Relaxed point defects in Lu2ZrO5 (Cmcm)

Each is one defect in a periodic cell, named by the atoms that it adds and removes. Nearby atoms may have rearranged, and its site needn't be the most stable one. Unless it was free, the lattice is the bulk crystal's, which may come from another functional.

One interstitial Si atom (Lu20O50SiZr10), relaxed in r2SCAN with the lattice free:
81
Lattice="0 0 10.7804 0.0061 -11.0274 0 10.1013 16.5351 0" pbc="T T T"
Lu 2.078 -4.048 0.633
Lu 0.009 -9.4 0.703
Lu 4.039 1.545 0.688
Lu 6.052 7.083 0.707
Lu 8.048 12.58 0.672
O 0.025 -3.268 0.843
O 2.035 2.346 0.79
O 4.037 -3.206 0.859
O 6.055 2.304 0.872
O 8.077 7.821 0.898
O 2.078 -6.071 1.249
O 4.116 -0.526 1.249
O 6.076 5.006 1.276
O 8.033 10.533 1.252
O 0.101 -0.499 1.373
Zr 2.028 -7.494 2.69
O 2.052 -3.178 2.69
Zr 0.139 -2.317 2.69
Zr 3.885 -1.957 2.69
Si 1.325 -0.081 2.69
O 4.049 2.804 2.69
O 8.083 2.763 2.69
Zr 6.073 3.547 2.69
O 6.016 8.354 2.69
O 10.075 8.504 2.69
Zr 8.018 9.107 2.69
O 0.101 -0.499 4.007
O 2.078 -6.071 4.131
O 4.116 -0.526 4.131
O 6.076 5.006 4.104
O 8.033 10.533 4.128
O 0.025 -3.268 4.537
O 4.037 -3.206 4.521
O 6.055 2.304 4.508
O 8.077 7.821 4.482
O 2.035 2.346 4.59
Lu 0.009 -9.4 4.677
Lu 2.078 -4.048 4.747
Lu 4.039 1.545 4.692
Lu 6.052 7.083 4.673
Lu 8.048 12.58 4.708
Lu 2.041 -7.058 6.115
Lu 0.02 -1.517 6.082
Lu 4.064 -1.518 6.079
Lu 6.07 4.008 6.072
Lu 8.077 9.515 6.081
O 2.029 -2.254 6.283
O 4.066 3.263 6.31
O 8.105 3.27 6.262
O 6.07 8.771 6.288
O 10.094 8.768 6.293
O 6.06 6.065 6.648
O 10.09 6.054 6.62
O 2.032 -4.989 6.7
O 4.049 0.545 6.658
O 8.087 11.581 6.67
Zr 2.04 -3.508 8.08
O 4.051 -2.812 8.08
O 0.008 -2.74 8.08
Zr 4.064 1.988 8.08
O 2.015 2.669 8.08
O 6.097 2.711 8.08
Zr 6.065 7.496 8.08
Zr 10.093 7.484 8.08
O 8.086 8.208 8.08
Zr 8.086 13.032 8.08
O 2.032 -4.989 9.46
O 4.049 0.545 9.502
O 6.06 6.065 9.512
O 10.09 6.054 9.54
O 8.087 11.581 9.491
O 2.029 -2.254 9.877
O 4.066 3.263 9.85
O 8.105 3.27 9.898
O 6.07 8.771 9.872
O 10.094 8.768 9.867
Lu 2.041 -7.058 10.046
Lu 0.02 -1.517 10.078
Lu 4.064 -1.518 10.081
Lu 6.07 4.008 10.088
Lu 8.077 9.515 10.079
